Relaxed structures: Fm-3m Au(111) on R-3c TeO3(0001)

6 cells of Au(111) on 2 of TeO3(0001), with [1-21] along [2-1-10]; the film is strained by −3.0% and −3.0% in the plane and +4.1% along its normal. The learned potential PET-MAD placed the film on the substrate, for up to three pairs of terminations. DFT then relaxed up to 6 Å on each side of the interface, with the rest of the substrate held and the rest of the film rigid, and the same atoms of each slab alone.

The interface (Au30O54Te18), relaxed in r2SCAN+rVV10:
102
Lattice="2.4415 4.2288 0 -7.3246 4.2288 0 0 0 46.08" pbc="T T F"
O -3 1.966 6.97
O 0.352 1.129 7.341
O 1.716 4.545 7.538
Te -2.31 1.37 8.52
Te -5.026 5.646 8.504
O -0.688 4.101 9.375
O -5.611 4.107 9.451
O -3.314 5.719 9.53
O -3.275 2.679 9.591
O 1.573 2.761 9.636
O -0.813 1.506 9.704
Te -2.426 6.992 10.684
Te 0.011 2.85 10.779
O 0.746 1.42 11.817
O -1.587 2.915 11.799
O -4.025 4.127 11.765
O 0.855 4.203 11.802
O -1.706 5.593 11.778
O -4.025 7.141 11.77
Te -7.307 4.229 12.921
Te -2.459 4.228 12.92
O -0.877 1.299 14.007
O -3.128 2.819 14.007
O -5.761 4.339 14.007
O -0.878 4.339 14.007
O -3.319 5.528 14.007
O -5.57 7.048 14.007
Te -2.442 1.41 15.093
Te -4.883 5.638 15.093
O 0.877 1.52 16.18
O -1.564 2.709 16.18
O -4.197 4.229 16.18
O 0.686 4.229 16.18
O -1.564 5.749 16.18
O -4.005 6.938 16.18
Te -4.883 2.819 17.267
Te 0 2.819 17.267
O -0.687 1.41 18.354
O -3.319 2.929 18.354
O 1.564 2.929 18.354
O -5.761 4.119 18.354
O -0.878 4.119 18.354
O -3.128 5.638 18.354
Te 0 0 19.44
Te -2.442 4.229 19.44
O -1.755 2.819 20.527
O -4.005 4.339 20.527
O 0.878 4.339 20.527
O -6.447 5.528 20.527
O -1.564 5.528 20.527
O -4.197 7.048 20.527
Te -2.438 1.416 21.627
Te -4.889 5.633 21.629
O -0.715 4.219 22.644
O -0.863 1.518 22.721
O -3.331 2.74 22.706
O -3.33 5.717 22.741
O -5.739 6.935 22.73
O -5.584 4.23 22.758
Te -0.001 2.864 23.803
Te -2.444 7.02 23.821
O -1.6 2.935 24.843
O -1.687 5.592 24.85
O 0.815 4.135 24.897
O 0.679 1.5 25.013
O -4.093 4.096 25.023
O -3.98 7.128 24.983
Te -2.476 4.216 25.984
Te -7.245 4.259 26.064
O -2.829 5.563 27.21
O -2.296 2.872 27.268
O -5.704 4.649 27.264
Au -5.851 6.506 28.472
Au -0.968 0.697 29.203
Au -3.39 2.136 29.235
Au -0.893 3.512 29.229
Au -5.873 3.575 29.228
Au -3.425 4.98 29.27
Au -1.777 2.273 31.649
Au -4.226 3.714 31.618
Au 0.667 3.669 31.611
Au -6.651 5.123 31.584
Au -1.772 5.112 31.629
Au -4.236 6.538 31.559
Au -0.166 2.294 34.052
Au -2.608 3.704 34.052
Au -5.049 5.113 34.052
Au -0.166 5.113 34.052
Au -2.608 6.523 34.052
Au -5.049 7.932 34.052
Au -0.977 0.886 36.531
Au -3.419 2.296 36.531
Au -5.86 3.705 36.531
Au -0.977 3.705 36.531
Au -3.419 5.115 36.531
Au -5.86 6.524 36.531
Au -1.794 2.293 39.074
Au -4.236 3.703 39.074
Au 0.647 3.703 39.074
Au -6.677 5.112 39.074
Au -1.794 5.112 39.074
Au -4.236 6.522 39.074

The strained slab of Fm-3m Au(111) alone (Au30), relaxed in r2SCAN+rVV10:
30
Lattice="2.4415 4.2288 0 -7.3246 4.2288 0 0 0 24" pbc="T T F"
Au -0.911 1.038 7.072
Au -3.353 2.448 7.072
Au -5.794 3.858 7.072
Au -0.911 3.858 7.072
Au -3.353 5.267 7.072
Au -5.794 6.677 7.072
Au -1.74 2.421 9.568
Au -4.181 3.831 9.568
Au 0.702 3.831 9.568
Au -6.623 5.241 9.568
Au -1.74 5.241 9.568
Au -4.182 6.65 9.568
Au -0.153 2.351 12
Au -2.594 3.761 12
Au -5.035 5.171 12
Au -0.153 5.171 12
Au -2.594 6.58 12
Au -5.035 7.99 12
Au -0.963 0.943 14.48
Au -3.405 2.353 14.48
Au -5.846 3.763 14.48
Au -0.963 3.763 14.48
Au -3.405 5.172 14.48
Au -5.846 6.582 14.48
Au -1.78 2.351 17.022
Au -4.222 3.76 17.022
Au 0.661 3.76 17.022
Au -6.663 5.17 17.022
Au -1.781 5.17 17.022
Au -4.222 6.58 17.022

The interface (Au30O54Te18), relaxed in r2SCAN+rVV10:
102
Lattice="2.4415 4.2288 0 -7.3246 4.2288 0 0 0 44.8" pbc="T T F"
Te -7.183 4.37 6.792
O -1.114 6.045 7.278
O -2.249 2.693 7.359
O -4.383 4.519 7.393
O 0.869 4.332 7.628
O -4.084 7.137 7.741
O 0.692 1.657 7.774
Te -2.439 1.42 8.809
Te -4.862 5.625 8.76
O -0.762 4.173 9.749
O -3.246 5.713 9.818
O -0.863 1.478 9.884
O -3.299 2.752 9.877
O -5.623 4.278 9.95
O -5.703 6.983 9.902
Te 0.024 2.825 10.977
Te -2.454 7.053 10.97
O -1.571 2.915 12.039
O 0.716 1.417 12.077
O -4.019 4.15 12.067
O 0.851 4.175 12.053
O -1.724 5.635 12.052
O -4.028 7.117 12.078
Te 0 0 13.168
Te -2.442 4.229 13.168
O -0.877 1.299 14.255
O -3.128 2.819 14.255
O -5.761 4.339 14.255
O -0.878 4.339 14.255
O -3.319 5.528 14.255
O -5.57 7.048 14.255
Te -2.442 1.41 15.342
Te -4.883 5.638 15.342
O 0.877 1.52 16.429
O -1.564 2.709 16.429
O -4.197 4.229 16.429
O 0.686 4.229 16.429
O -1.564 5.749 16.429
O -4.005 6.938 16.429
Te -4.883 2.819 17.515
Te 0 2.819 17.515
O -0.687 1.41 18.602
O -3.319 2.929 18.602
O 1.564 2.929 18.602
O -5.761 4.119 18.602
O -0.878 4.119 18.602
O -3.128 5.638 18.602
Te 0 0 19.689
Te -2.442 4.229 19.689
O -6.425 5.558 20.747
O -1.766 2.812 20.793
O -4.022 4.349 20.762
O 0.856 4.324 20.758
O -1.571 5.512 20.796
O -4.16 7.068 20.782
Te -0.005 5.619 21.902
Te -4.867 5.661 21.859
O -0.78 1.432 22.855
O -3.408 2.741 22.894
O -5.617 4.294 22.968
O -3.321 5.746 22.978
O -5.716 7.001 22.963
O -0.653 4.201 23.05
Te 0.053 2.67 24.075
Te -4.956 2.897 24.073
O -1.76 2.509 24.819
O 0.763 1.384 25.205
O -1.699 5.769 25.174
O -3.986 7.204 25.214
O -3.911 4.098 25.256
O 0.049 3.989 25.614
Te -2.039 4.054 25.835
Au 0.599 1.399 27.319
Au -4.163 6.95 27.288
Au 0.698 4.186 27.861
Au -4.363 4.223 28.127
Au -1.805 2.736 28.239
Au -1.837 5.63 28.258
Au -5.486 6.478 29.691
Au -0.583 0.916 30.245
Au -5.649 3.661 30.529
Au -3.109 2.285 30.615
Au -0.513 3.689 30.558
Au -3.193 5.085 30.603
Au 0.189 2.278 32.933
Au -2.253 3.688 32.933
Au -4.694 5.097 32.933
Au 0.189 5.097 32.933
Au -2.253 6.507 32.933
Au -4.694 7.916 32.933
Au -1.439 2.274 35.412
Au -3.881 3.684 35.412
Au 1.003 3.684 35.412
Au -6.322 5.094 35.412
Au -1.439 5.094 35.412
Au -3.881 6.503 35.412
Au -0.625 0.869 37.955
Au -3.066 2.279 37.955
Au -5.508 3.688 37.955
Au -0.625 3.688 37.955
Au -3.066 5.098 37.955
Au -5.508 6.507 37.955
